Relaxed surfaces of IrCr3Cd2S8 (P4332)

Miller indices refer to the conventional cell with roughly a = 10.3 Å. A slab's termination, or an adsorbate's site, needn't be the most stable one. Unless it was free, the lattice is the bulk crystal's, which may come from another functional.

A (100) slab with H added as an adsorbate (8 Cd, 12 Cr, 1 H, 4 Ir and 32 S atoms, net moment 35 μB), relaxed in r2SCAN with the first 41 atoms held:
57
Lattice="10.2657 0 0 0 10.2657 0 0 0 24.6943" pbc="T T F"
S 1.547 1.452 7.033
S 6.579 6.681 7.026
Cd 2.455 7.824 6.952
S 3.585 3.653 7.142
S 8.844 8.732 7.089
S 0.938 6.093 7.244
S 4.196 9.318 7.318
Ir 3.88 1.364 7.44
S 6.317 1.205 7.479
Cr 1.217 3.723 7.468
S 9.045 3.922 7.486
Cr 8.844 6.36 7.457
Cr 6.574 9.029 7.475
Cd 5.214 5.09 8.347
Cd 10.232 0.08 8.388
S 4.053 1.106 9.669
S 9.133 6.188 9.742
S 1.049 4.005 9.753
Cr 1.275 6.404 9.806
Cr 3.884 8.976 9.815
S 6.286 9.161 9.764
Cr 6.449 1.305 9.864
Ir 8.969 3.841 9.904
S 3.701 6.557 9.872
S 1.452 8.828 9.869
S 8.851 1.462 10.02
S 6.587 3.718 10.005
Cd 2.557 2.53 11.051
Cd 7.709 7.662 11.143
S 1.415 6.595 12.174
S 3.679 8.851 12.189
S 6.564 1.424 12.322
S 8.814 3.695 12.325
Cr 3.817 6.437 12.331
Ir 1.296 8.973 12.291
Cr 8.991 1.271 12.389
Cr 6.382 3.843 12.38
S 3.98 4.028 12.43
S 9.216 9.137 12.442
S 1.133 1.056 12.452
S 6.212 6.239 12.525
Cd 10.259 5.24 13.817
Cd 5.035 10.233 13.835
Cr 1.403 1.224 14.735
Cr 3.674 3.897 14.72
S 3.923 6.326 14.742
Cr 9.037 8.823 14.742
S 1.201 9.048 14.698
S 9.299 0.95 14.939
S 6.051 4.178 14.908
Ir 6.339 6.51 14.996
S 1.4 3.594 15.082
S 6.668 8.774 15.053
S 3.667 1.542 15.166
Cd 7.761 2.655 15.308
S 8.729 6.601 15.26
H 6.301 6.44 16.571

A (100) slab with H added as an adsorbate (8 Cd, 12 Cr, 1 H, 4 Ir and 32 S atoms, net moment 37 μB), relaxed in r2SCAN with the first 41 atoms held:
57
Lattice="10.2657 0 0 0 10.2657 0 0 0 24.6943" pbc="T T F"
S 1.547 1.452 7.033
S 6.579 6.681 7.026
Cd 2.455 7.824 6.952
S 3.585 3.653 7.142
S 8.844 8.732 7.089
S 0.938 6.093 7.244
S 4.196 9.318 7.318
Ir 3.88 1.364 7.44
S 6.317 1.205 7.479
Cr 1.217 3.723 7.468
S 9.045 3.922 7.486
Cr 8.844 6.36 7.457
Cr 6.574 9.029 7.475
Cd 5.214 5.09 8.347
Cd 10.232 0.08 8.388
S 4.053 1.106 9.669
S 9.133 6.188 9.742
S 1.049 4.005 9.753
Cr 1.275 6.404 9.806
Cr 3.884 8.976 9.815
S 6.286 9.161 9.764
Cr 6.449 1.305 9.864
Ir 8.969 3.841 9.904
S 3.701 6.557 9.872
S 1.452 8.828 9.869
S 8.851 1.462 10.02
S 6.587 3.718 10.005
Cd 2.557 2.53 11.051
Cd 7.709 7.662 11.143
S 1.415 6.595 12.174
S 3.679 8.851 12.189
S 6.564 1.424 12.322
S 8.814 3.695 12.325
Cr 3.817 6.437 12.331
Ir 1.296 8.973 12.291
Cr 8.991 1.271 12.389
Cr 6.382 3.843 12.38
S 3.98 4.028 12.43
S 9.216 9.137 12.442
S 1.133 1.056 12.452
S 6.212 6.239 12.525
Cd 0.027 5.27 13.707
Cd 5.131 10.231 13.872
Cr 1.351 1.309 14.744
Cr 3.742 3.863 14.728
S 3.913 6.294 14.726
S 1.168 9.06 14.671
S 6.153 3.983 14.826
Ir 6.316 6.348 14.781
Cr 8.906 8.711 14.843
S 9.201 1.094 14.9
S 3.626 1.508 15.149
S 1.391 3.638 15.108
H 2.167 8.257 15.127
S 6.586 8.639 15.138
Cd 8.594 3.47 15.441
S 8.615 6.229 15.37

A (100) slab with H added as an adsorbate (8 Cd, 12 Cr, 1 H, 4 Ir and 32 S atoms, net moment 37 μB), relaxed in r2SCAN with the first 41 atoms held:
57
Lattice="10.2657 0 0 0 10.2657 0 0 0 24.6943" pbc="T T F"
S 1.547 1.452 7.033
S 6.579 6.681 7.026
Cd 2.455 7.824 6.952
S 3.585 3.653 7.142
S 8.844 8.732 7.089
S 0.938 6.093 7.244
S 4.196 9.318 7.318
Ir 3.88 1.364 7.44
S 6.317 1.205 7.479
Cr 1.217 3.723 7.468
S 9.045 3.922 7.486
Cr 8.844 6.36 7.457
Cr 6.574 9.029 7.475
Cd 5.214 5.09 8.347
Cd 10.232 0.08 8.388
S 4.053 1.106 9.669
S 9.133 6.188 9.742
S 1.049 4.005 9.753
Cr 1.275 6.404 9.806
Cr 3.884 8.976 9.815
S 6.286 9.161 9.764
Cr 6.449 1.305 9.864
Ir 8.969 3.841 9.904
S 3.701 6.557 9.872
S 1.452 8.828 9.869
S 8.851 1.462 10.02
S 6.587 3.718 10.005
Cd 2.557 2.53 11.051
Cd 7.709 7.662 11.143
S 1.415 6.595 12.174
S 3.679 8.851 12.189
S 6.564 1.424 12.322
S 8.814 3.695 12.325
Cr 3.817 6.437 12.331
Ir 1.296 8.973 12.291
Cr 8.991 1.271 12.389
Cr 6.382 3.843 12.38
S 3.98 4.028 12.43
S 9.216 9.137 12.442
S 1.133 1.056 12.452
S 6.212 6.239 12.525
Cd 0.073 5.269 13.733
Cd 4.973 0.086 13.788
Cr 1.3 1.215 14.749
Cr 3.734 3.849 14.733
S 3.953 6.26 14.726
S 1.232 9.063 14.714
S 6.177 3.971 14.836
Ir 6.353 6.299 14.791
Cr 9.14 8.825 14.83
S 9.16 1.122 14.906
S 6.624 8.661 14.942
S 1.38 3.614 15.135
S 3.597 1.505 15.23
S 8.636 6.254 15.399
Cd 8.681 3.53 15.478
H 6.303 8.94 16.221

A (100) slab (8 Cd, 12 Cr, 4 Ir and 32 S atoms, net moment 36 μB), relaxed in r2SCAN with the first 41 atoms held:
56
Lattice="10.2657 0 0 0 10.2657 0 0 0 24.6943" pbc="T T F"
S 1.547 1.452 7.033
S 6.579 6.681 7.026
Cd 2.455 7.824 6.952
S 3.585 3.653 7.142
S 8.844 8.732 7.089
S 0.938 6.093 7.244
S 4.196 9.318 7.318
Ir 3.88 1.364 7.44
S 6.317 1.205 7.479
Cr 1.217 3.723 7.468
S 9.045 3.922 7.486
Cr 8.844 6.36 7.457
Cr 6.574 9.029 7.475
Cd 5.214 5.09 8.347
Cd 10.232 0.08 8.388
S 4.053 1.106 9.669
S 9.133 6.188 9.742
S 1.049 4.005 9.753
Cr 1.275 6.404 9.806
Cr 3.884 8.976 9.815
S 6.286 9.161 9.764
Cr 6.449 1.305 9.864
Ir 8.969 3.841 9.904
S 3.701 6.557 9.872
S 1.452 8.828 9.869
S 8.851 1.462 10.02
S 6.587 3.718 10.005
Cd 2.557 2.53 11.051
Cd 7.709 7.662 11.143
S 1.415 6.595 12.174
S 3.679 8.851 12.189
S 6.564 1.424 12.322
S 8.814 3.695 12.325
Cr 3.817 6.437 12.331
Ir 1.296 8.973 12.291
Cr 8.991 1.271 12.389
Cr 6.382 3.843 12.38
S 3.98 4.028 12.43
S 9.216 9.137 12.442
S 1.133 1.056 12.452
S 6.212 6.239 12.525
Cd 0.084 5.268 13.731
Cd 5.078 10.246 13.884
Cr 1.312 1.186 14.741
Cr 3.729 3.853 14.732
S 3.945 6.28 14.724
Cr 9.005 8.879 14.74
S 1.169 9.045 14.717
S 6.199 4.041 14.842
Ir 6.348 6.406 14.756
S 9.177 1.064 14.873
S 6.651 8.711 15.052
S 3.596 1.515 15.154
S 1.336 3.587 15.152
S 8.676 6.472 15.206
Cd 8.622 3.481 15.327

A (100) slab (8 Cd, 12 Cr, 4 Ir and 32 S atoms, net moment 36 μB), relaxed in HSE06+D4 with the first 41 atoms held:
56
Lattice="10.2657 0 0 0 10.2657 0 0 0 24.6943" pbc="T T F"
S 1.547 1.452 7.033
S 6.579 6.681 7.026
Cd 2.455 7.824 6.952
S 3.585 3.653 7.142
S 8.844 8.732 7.089
S 0.938 6.093 7.244
S 4.196 9.318 7.318
Ir 3.88 1.364 7.44
S 6.317 1.205 7.479
Cr 1.217 3.723 7.468
S 9.045 3.922 7.486
Cr 8.844 6.36 7.457
Cr 6.574 9.029 7.475
Cd 5.214 5.09 8.347
Cd 10.232 0.08 8.388
S 4.053 1.106 9.669
S 9.133 6.188 9.742
S 1.049 4.005 9.753
Cr 1.275 6.404 9.806
Cr 3.884 8.976 9.815
S 6.286 9.161 9.764
Cr 6.449 1.305 9.864
Ir 8.969 3.841 9.904
S 3.701 6.557 9.872
S 1.452 8.828 9.869
S 8.851 1.462 10.02
S 6.587 3.718 10.005
Cd 2.557 2.53 11.051
Cd 7.709 7.662 11.143
S 1.415 6.595 12.174
S 3.679 8.851 12.189
S 6.564 1.424 12.322
S 8.814 3.695 12.325
Cr 3.817 6.437 12.331
Ir 1.296 8.973 12.291
Cr 8.991 1.271 12.389
Cr 6.382 3.843 12.38
S 3.98 4.028 12.43
S 9.216 9.137 12.442
S 1.133 1.056 12.452
S 6.212 6.239 12.525
Cd 0.068 5.264 13.713
Cd 5.072 10.249 13.832
Cr 1.338 1.191 14.721
Cr 3.708 3.86 14.71
S 3.948 6.284 14.7
Ir 6.347 6.438 14.739
Cr 9.003 8.867 14.716
S 1.166 9.048 14.689
S 6.171 4.096 14.816
S 9.219 1.046 14.851
S 6.654 8.738 15.001
S 3.615 1.525 15.11
S 1.358 3.583 15.067
S 8.678 6.518 15.127
Cd 8.472 3.344 15.198

A (100) slab with H added as an adsorbate (8 Cd, 12 Cr, 1 H, 4 Ir and 32 S atoms, net moment 37 μB), relaxed in HSE06+D4 with the first 41 atoms held:
57
Lattice="10.2657 0 0 0 10.2657 0 0 0 24.6943" pbc="T T F"
S 1.547 1.452 7.033
S 6.579 6.681 7.026
Cd 2.455 7.824 6.952
S 3.585 3.653 7.142
S 8.844 8.732 7.089
S 0.938 6.093 7.244
S 4.196 9.318 7.318
Ir 3.88 1.364 7.44
S 6.317 1.205 7.479
Cr 1.217 3.723 7.468
S 9.045 3.922 7.486
Cr 8.844 6.36 7.457
Cr 6.574 9.029 7.475
Cd 5.214 5.09 8.347
Cd 10.232 0.08 8.388
S 4.053 1.106 9.669
S 9.133 6.188 9.742
S 1.049 4.005 9.753
Cr 1.275 6.404 9.806
Cr 3.884 8.976 9.815
S 6.286 9.161 9.764
Cr 6.449 1.305 9.864
Ir 8.969 3.841 9.904
S 3.701 6.557 9.872
S 1.452 8.828 9.869
S 8.851 1.462 10.02
S 6.587 3.718 10.005
Cd 2.557 2.53 11.051
Cd 7.709 7.662 11.143
S 1.415 6.595 12.174
S 3.679 8.851 12.189
S 6.564 1.424 12.322
S 8.814 3.695 12.325
Cr 3.817 6.437 12.331
Ir 1.296 8.973 12.291
Cr 8.991 1.271 12.389
Cr 6.382 3.843 12.38
S 3.98 4.028 12.43
S 9.216 9.137 12.442
S 1.133 1.056 12.452
S 6.212 6.239 12.525
Cd 0.046 5.231 13.669
Cd 5.159 10.201 13.839
S 1.182 9.071 14.642
Cr 1.362 1.332 14.718
Cr 3.746 3.842 14.7
S 3.922 6.271 14.698
S 6.117 3.931 14.784
Ir 6.299 6.282 14.769
Cr 8.916 8.533 14.775
S 9.237 1.192 14.863
S 3.639 1.492 15.088
S 1.436 3.645 15.052
H 2.203 8.302 15.096
S 6.593 8.574 15.065
Cd 8.53 3.452 15.422
S 8.591 6.049 15.382

A (100) slab with H added as an adsorbate (8 Cd, 12 Cr, 1 H, 4 Ir and 32 S atoms, net moment 37 μB), relaxed in HSE06+D4 with the first 41 atoms held:
57
Lattice="10.2657 0 0 0 10.2657 0 0 0 24.6943" pbc="T T F"
S 1.547 1.452 7.033
S 6.579 6.681 7.026
Cd 2.455 7.824 6.952
S 3.585 3.653 7.142
S 8.844 8.732 7.089
S 0.938 6.093 7.244
S 4.196 9.318 7.318
Ir 3.88 1.364 7.44
S 6.317 1.205 7.479
Cr 1.217 3.723 7.468
S 9.045 3.922 7.486
Cr 8.844 6.36 7.457
Cr 6.574 9.029 7.475
Cd 5.214 5.09 8.347
Cd 10.232 0.08 8.388
S 4.053 1.106 9.669
S 9.133 6.188 9.742
S 1.049 4.005 9.753
Cr 1.275 6.404 9.806
Cr 3.884 8.976 9.815
S 6.286 9.161 9.764
Cr 6.449 1.305 9.864
Ir 8.969 3.841 9.904
S 3.701 6.557 9.872
S 1.452 8.828 9.869
S 8.851 1.462 10.02
S 6.587 3.718 10.005
Cd 2.557 2.53 11.051
Cd 7.709 7.662 11.143
S 1.415 6.595 12.174
S 3.679 8.851 12.189
S 6.564 1.424 12.322
S 8.814 3.695 12.325
Cr 3.817 6.437 12.331
Ir 1.296 8.973 12.291
Cr 8.991 1.271 12.389
Cr 6.382 3.843 12.38
S 3.98 4.028 12.43
S 9.216 9.137 12.442
S 1.133 1.056 12.452
S 6.212 6.239 12.525
Cd 0.081 5.246 13.688
Cd 4.986 0.074 13.751
Cr 1.311 1.233 14.728
Cr 3.732 3.848 14.708
S 3.959 6.258 14.701
S 1.246 9.086 14.688
S 6.144 3.962 14.8
Ir 6.344 6.276 14.773
Cr 9.15 8.807 14.826
S 9.175 1.174 14.877
S 6.639 8.629 14.898
S 1.412 3.623 15.071
S 3.612 1.511 15.176
Cd 8.619 3.517 15.421
S 8.622 6.143 15.374
H 6.309 8.909 16.173
